Relaxed surfaces of IrGa (Pm-3m)

Miller indices refer to the conventional cell with roughly a = 3.0 Å. A slab's termination, or an adsorbate's site, needn't be the most stable one. Unless it was free, the lattice is the bulk crystal's, which may come from another functional.

A (110) slab with H added as an adsorbate (16 Ga, 1 H and 16 Ir atoms), relaxed in RPBE with the first 16 atoms held:
33
Lattice="6.1495 4.3484 0 -6.1495 4.3484 0 0 0 20.8426" pbc="T T F"
Ga -1.537 2.174 5.71
Ga 1.537 2.174 5.71
Ga -1.537 6.523 5.71
Ga 1.537 6.523 5.71
Ir 0 0 6.034
Ir -3.075 4.348 6.034
Ir 0 4.348 6.034
Ir 3.075 4.348 6.034
Ga -4.612 4.348 8.069
Ga -1.537 4.348 8.069
Ga 1.537 4.348 8.069
Ga 4.612 4.348 8.069
Ir -3.075 2.174 8.154
Ir 0 2.174 8.154
Ir 3.075 2.174 8.154
Ir 0 6.523 8.154
Ir 0 0.048 10.197
Ir -3.075 4.348 10.193
Ir 0 4.3 10.197
Ir 3.075 4.348 10.193
Ga -1.556 2.174 10.291
Ga 1.556 2.174 10.291
Ga -1.521 6.522 10.259
Ga 1.521 6.522 10.259
Ir -3.025 6.522 12.307
Ir 0 6.524 12.294
Ir 3.025 6.522 12.307
Ir 0 2.175 12.419
Ga -1.522 4.346 12.628
Ga 1.522 4.346 12.628
Ga -4.627 4.351 12.625
Ga 4.627 4.351 12.625
H 0 2.167 14.025

A (110) slab with H added as an adsorbate (16 Ga, 1 H and 16 Ir atoms), relaxed in RPBE with the first 16 atoms held:
33
Lattice="6.1495 4.3484 0 -6.1495 4.3484 0 0 0 20.8426" pbc="T T F"
Ga -1.537 2.174 5.71
Ga 1.537 2.174 5.71
Ga -1.537 6.523 5.71
Ga 1.537 6.523 5.71
Ir 0 0 6.034
Ir -3.075 4.348 6.034
Ir 0 4.348 6.034
Ir 3.075 4.348 6.034
Ga -4.612 4.348 8.069
Ga -1.537 4.348 8.069
Ga 1.537 4.348 8.069
Ga 4.612 4.348 8.069
Ir -3.075 2.174 8.154
Ir 0 2.174 8.154
Ir 3.075 2.174 8.154
Ir 0 6.523 8.154
Ir -0.001 0.007 10.197
Ir -0.002 4.342 10.199
Ir 3.076 4.342 10.197
Ir -3.073 4.355 10.199
Ga -1.521 2.174 10.268
Ga 1.537 2.174 10.274
Ga -1.554 6.522 10.268
Ga 1.537 6.523 10.273
Ir -3.005 2.178 12.303
Ir -0.07 6.519 12.303
Ir 0.059 2.164 12.373
Ir 3.016 2.185 12.373
Ga -4.612 4.247 12.529
Ga 1.538 4.449 12.529
Ga -1.537 4.348 12.715
Ga 4.612 4.348 12.717
H 1.537 2.174 13.461

A (110) slab with S added as an adsorbate (16 Ga, 16 Ir and 1 S atoms), relaxed in RPBE with the first 16 atoms held:
33
Lattice="6.1495 4.3484 0 -6.1495 4.3484 0 0 0 20.8426" pbc="T T F"
Ga -1.537 2.174 5.71
Ga 1.537 2.174 5.71
Ga -1.537 6.523 5.71
Ga 1.537 6.523 5.71
Ir 0 0 6.034
Ir -3.075 4.348 6.034
Ir 0 4.348 6.034
Ir 3.075 4.348 6.034
Ga -4.612 4.348 8.069
Ga -1.537 4.348 8.069
Ga 1.537 4.348 8.069
Ga 4.612 4.348 8.069
Ir -3.075 2.174 8.154
Ir 0 2.174 8.154
Ir 3.075 2.174 8.154
Ir 0 6.523 8.154
Ir 0.003 0.014 10.201
Ga -1.509 2.183 10.238
Ir -0.01 4.349 10.201
Ir 3.085 4.349 10.201
Ir -3.078 4.362 10.201
Ga -1.565 6.531 10.238
Ga 1.537 2.146 10.315
Ga 1.537 6.56 10.299
Ir -2.966 2.143 12.301
Ir -0.109 6.492 12.301
Ir 0.023 2.341 12.391
Ir 3.052 2.341 12.391
Ga 1.537 4.491 12.477
Ga -1.662 4.392 12.61
Ga 4.737 4.392 12.61
Ga -4.612 3.681 13.374
S 1.537 1.558 14.031

A (110) slab (16 Ga and 16 Ir atoms), relaxed in RPBE with the first 16 atoms held:
32
Lattice="6.1495 4.3484 0 -6.1495 4.3484 0 0 0 20.8426" pbc="T T F"
Ga -1.537 2.174 5.71
Ga 1.537 2.174 5.71
Ga -1.537 6.523 5.71
Ga 1.537 6.523 5.71
Ir 0 0 6.034
Ir -3.075 4.348 6.034
Ir 0 4.348 6.034
Ir 3.075 4.348 6.034
Ga -4.612 4.348 8.069
Ga -1.537 4.348 8.069
Ga 1.537 4.348 8.069
Ga 4.612 4.348 8.069
Ir -3.075 2.174 8.154
Ir 0 2.174 8.154
Ir 3.075 2.174 8.154
Ir 0 6.523 8.154
Ir -3.075 4.346 10.189
Ir 0 4.347 10.19
Ir 3.075 4.347 10.19
Ir 0 8.695 10.189
Ga -1.537 2.172 10.274
Ga 1.537 2.172 10.273
Ga -1.537 6.521 10.274
Ga 1.537 6.521 10.274
Ir 0.001 2.169 12.305
Ir -3.076 6.517 12.305
Ir 0.001 6.519 12.306
Ir 3.074 6.519 12.306
Ga -4.612 4.344 12.643
Ga -1.538 4.344 12.641
Ga 1.537 4.344 12.642
Ga 4.612 4.344 12.641
